Relaxed structures: amorphous Hf91Mg9 oxide

A learned potential made each cell by melting and quenching, and DFT then relaxed it at 0 K.

A cell of the glass, with its volume free (Hf31Mg3O65), relaxed in r2SCAN+rVV10:
99
Lattice="10.7483 0 0 0 10.7483 0 0 0 10.7483" pbc="T T T"
O 0.759 2.795 0.222
O 8.15 9.944 0.199
Hf 10.198 10.176 0.224
O 2.565 4.682 0.415
O 8.895 6.92 0.353
Hf 3.74 8.726 0.665
O 1.788 7.914 0.8
O 9.482 1.187 0.914
O 1.185 10.713 1.219
Hf 7.522 0.901 1.401
Hf 9.872 3.145 1.384
O 5.762 4.744 1.43
O 3.189 1.804 1.513
Hf 3.939 3.72 1.522
Mg 2.405 6.215 1.542
O 4.26 7.012 1.539
O 7.745 2.893 1.846
O 7.079 7.853 1.821
O 10.225 8.792 1.846
O 10.421 5.105 1.969
O 5.868 10.518 1.963
Hf 9.253 6.954 2.317
O 3.275 9.567 2.487
Hf 5.844 6.361 2.686
Hf 1.09 9.495 2.801
Hf 4.352 0.735 2.95
O 5.152 2.534 3.012
O 2.679 5.072 3.046
O 8.169 0.109 3.164
O 0.023 2.73 3.171
O 7.828 5.643 3.223
Hf 6.867 9.313 3.625
Hf 0.69 4.585 3.776
Mg 6.747 3.585 3.889
O 10.689 6.677 3.898
O 8.452 7.999 3.925
O 5.185 5.005 4.043
O 5.377 7.904 3.966
O 0.041 10.742 3.972
O 2.912 0.425 4.429
O 2.205 3.194 4.444
O 1.817 8.618 4.484
O 5.27 10.408 4.477
Hf 1.214 1.539 4.715
Hf 3.83 8.932 4.828
Hf 8.938 0.563 4.99
O 7.795 2.239 5.086
Hf 3.566 4.619 5.132
O 9.855 4.603 5.144
Hf 8.609 6.288 5.123
O 7.615 9.877 5.523
O 1.621 5.319 5.565
O 3.435 7.013 5.659
Hf 1.015 7.198 5.658
O 10.258 2.018 5.757
O 7.284 4.738 5.758
O 3.963 2.911 6.298
O 7.291 7.323 6.256
O 9.87 7.55 6.323
Mg 3.652 0.897 6.398
Hf 8.829 3.47 6.449
O 1.68 1.035 6.645
O 3.852 9.554 6.762
O 9.745 10.403 6.846
O 4.812 5.176 7.016
Hf 8.436 8.855 7.12
Hf 6.66 5.898 7.539
O 8.688 5.193 7.631
O 1.577 7.428 7.583
Hf 0.033 1.291 7.725
Hf 3.581 6.766 7.669
O 8.653 1.829 7.781
O 4.9 1.013 8.017
O 5.371 7.565 8.012
O 0.059 3.31 8.102
Hf 4.3 3.376 8.226
O 6.89 9.985 8.315
Hf 6.872 1.326 8.445
O 6.383 3.368 8.357
O 2.929 4.992 8.513
Hf 4.8 9.61 8.57
O 8.121 7.543 8.715
O 2.61 2.427 9.038
O 3.231 8.037 9.373
O 0.517 0.495 9.518
Hf 1.381 4.043 9.483
Hf 9.065 5.711 9.507
Hf 1.183 7.666 9.544
O 10.396 8.8 9.502
O 0.351 5.855 9.623
O 6.868 5.607 9.674
O 3.512 10.462 10.115
O 6.888 1.666 10.361
O 4.74 3.291 10.407
O 5.487 8.806 10.395
O 8.839 3.994 10.474
Hf 7.351 8.207 10.509
Hf 2.183 1.173 10.593
Hf 6.718 3.8 10.658

A cell of the glass, with its volume free (Hf31Mg3O65), relaxed in r2SCAN+rVV10:
99
Lattice="10.6496 0 0 0 10.6496 0 0 0 10.6496" pbc="T T T"
O 9.277 6.779 0.051
O 6.463 7.904 0.195
Mg 0.323 0.521 0.295
Hf 5.909 4.459 0.526
O 3.312 7.661 0.498
O 0.674 9.313 0.722
O 9.563 3.721 0.8
Hf 5.525 0.655 1.124
O 9.257 1.162 1.222
O 1.137 2.273 1.239
Hf 2.689 9.523 1.224
O 3.826 1.878 1.277
O 0.636 6.061 1.444
O 8.771 8.904 1.407
Hf 2.646 6.078 1.519
O 6.241 2.682 1.665
O 4.278 4.932 1.68
O 7.007 5.551 1.731
Hf 10.445 7.89 1.793
Hf 7.28 7.539 2.038
O 4.399 9.716 2.128
O 6.817 10.185 2.052
Hf 10.353 2.81 2.586
O 1.922 7.965 2.561
Hf 8.76 10.464 2.76
O 2.111 0.09 2.984
O 9.021 6.872 3.088
O 5.634 7.488 3.142
Hf 3.212 1.826 3.185
O 8.413 3.322 3.299
O 5.122 0.984 3.414
Mg 4.981 5.544 3.507
O 10.587 4.555 3.572
O 10.321 9.196 3.552
O 10.211 1.117 3.687
Hf 6.492 2.678 3.713
O 2.815 5.846 3.684
Hf 5.661 9.53 3.791
O 1.646 2.936 3.886
O 7.709 8.926 3.897
O 7.65 0.965 4.095
O 4.382 3.294 4.149
Hf 8.701 5.135 4.153
O 6.543 4.745 4.511
Hf 2.454 7.81 4.517
Hf 1.036 0.249 4.745
Hf 1.478 4.736 4.94
O 4.132 8.596 4.902
Hf 9.291 8.131 5.056
O 10.398 6.269 5.216
O 2.874 1.138 5.306
O 7.874 6.812 5.564
O 1.329 9.095 5.602
O 6.142 2.132 5.712
O 6.034 9.911 5.835
Hf 7.415 0.588 6.044
Hf 4.18 2.472 6.06
O 8.616 4.387 6.108
O 2.123 6.576 6.101
O 8.993 9.92 6.07
O 0.236 0.984 6.562
O 0.504 4.128 6.597
O 3.097 4.054 6.577
Hf 6.821 5.362 6.565
Mg 5.138 8.357 6.653
O 5.044 6.298 6.809
Hf 9.845 5.723 7.16
O 10.176 7.921 7.161
O 5.66 3.849 7.406
Hf 1.701 7.683 7.726
O 4.513 1.218 7.794
O 7.799 1.521 7.817
Hf 0.368 2.528 7.801
Hf 10.05 10.02 7.828
O 3.619 8.853 7.889
O 8.067 6.078 8.131
Hf 4.089 5.044 8.156
O 6.247 8.226 8.3
O 1.288 9.615 8.413
O 2.112 2.157 8.613
Hf 3.118 0.005 8.693
Hf 6.098 2.242 8.652
O 0.54 6.165 8.662
O 3.089 6.64 8.775
O 9.873 3.782 8.93
O 8.77 9.422 9.127
O 10.154 1.155 9.206
Hf 7.883 7.728 9.405
Hf 4.741 7.862 9.6
O 4.436 3.354 9.696
O 5.333 5.827 9.684
O 7.19 3.612 9.771
O 6.746 1.129 10.228
Hf 8.693 2.315 10.228
O 4.394 9.968 10.178
Hf 10.526 5.208 10.402
O 2.259 0.47 10.472
Hf 2.609 2.691 10.553
O 1.986 4.625 10.635

A cell of the glass, with its volume free (Hf31Mg3O65), relaxed in r2SCAN+rVV10:
99
Lattice="10.5412 0 0 0 10.5412 0 0 0 10.5412" pbc="T T T"
O 0.332 3.135 0.013
Hf 1.652 9.418 0.02
O 5.176 3.448 0.164
O 0.682 0.552 0.509
O 0.742 5.749 0.576
O 5.093 6.225 0.675
Hf 7.15 6.616 1.035
O 3.095 8.284 1.147
O 8.607 10.346 1.094
O 6.101 0.705 1.152
Hf 9.532 1.741 1.197
Hf 4.437 1.758 1.16
O 0.48 8.237 1.245
O 6.367 8.685 1.171
O 3.011 5.069 1.338
O 2.481 2.383 1.386
Hf 1.086 3.954 1.863
O 9.572 3.849 1.999
Hf 2.004 6.815 1.983
O 8.888 6.863 1.982
O 7.113 4.65 2.368
Hf 4.812 5.054 2.471
O 3.829 0.495 2.749
O 4.936 3.014 2.722
Hf 7.091 10.201 2.656
O 0.299 1.946 2.794
O 5.959 6.759 2.916
O 8.318 1.573 3.018
O 0.639 5.568 3.13
Hf 10.019 8.18 3.134
Hf 2.208 1.526 3.335
Hf 8.969 5.174 3.325
O 3.39 6.179 3.537
O 2.123 3.589 3.691
O 1.339 7.801 3.726
O 8.784 9.614 3.71
O 0.965 10.314 3.726
O 6.147 0.976 3.908
Hf 6.656 2.965 3.858
O 6.218 9.062 4.206
Hf 9.84 0.843 4.386
O 5.452 4.752 4.506
O 9.025 6.998 4.533
O 3.706 8.711 4.492
O 8.258 3.905 4.742
Hf 5.119 7.215 4.664
Hf 4.624 10.487 4.73
Hf 2.01 5.37 4.964
O 2.986 1.175 5.186
Hf 1.775 9.083 5.347
Mg 7.811 8.623 5.445
O 10.4 2.451 5.476
O 0.048 5.168 5.58
O 5.999 2.634 5.844
O 10.309 8.777 5.852
O 8.502 0.391 5.954
O 0.771 0.262 6.148
O 3.923 6.092 6.093
O 2.705 3.81 6.175
Hf 4.668 4.178 6.287
O 1.605 7.105 6.268
O 6.348 7.365 6.267
Hf 9.315 3.855 6.549
O 5.444 0.031 6.612
Hf 10.046 6.898 6.584
Hf 1.535 2.066 6.724
O 3.119 9.377 6.856
Hf 7.014 1.228 7.065
O 8.369 5.589 7.099
O 8.549 8.236 7.369
Mg 3.197 7.393 7.605
Hf 9.967 10.047 7.598
O 7.942 2.941 7.738
O 0.442 3.622 7.756
O 3.035 1.592 7.996
Hf 7.173 6.868 8.131
O 5.347 4.316 8.16
Hf 4.129 10.469 8.246
O 0.53 1.114 8.404
O 8.279 0.191 8.461
O 10.387 6.354 8.536
O 5.128 6.917 8.842
O 5.971 1.433 8.864
O 2.62 6.096 8.971
O 0.301 8.979 9.118
O 3.17 8.832 9.228
Hf 1.001 4.917 9.281
O 5.686 9.495 9.251
Hf 6.861 3.357 9.469
O 2.685 3.674 9.5
Hf 4.183 5.056 9.706
Hf 1.793 1.877 9.815
O 7.284 5.281 9.892
O 7.93 7.704 9.935
Hf 7.223 10.509 10.131
Mg 9.919 7.446 10.159
O 3.335 0.515 10.317
O 8.016 2.108 10.485
Hf 4.739 8.181 10.451
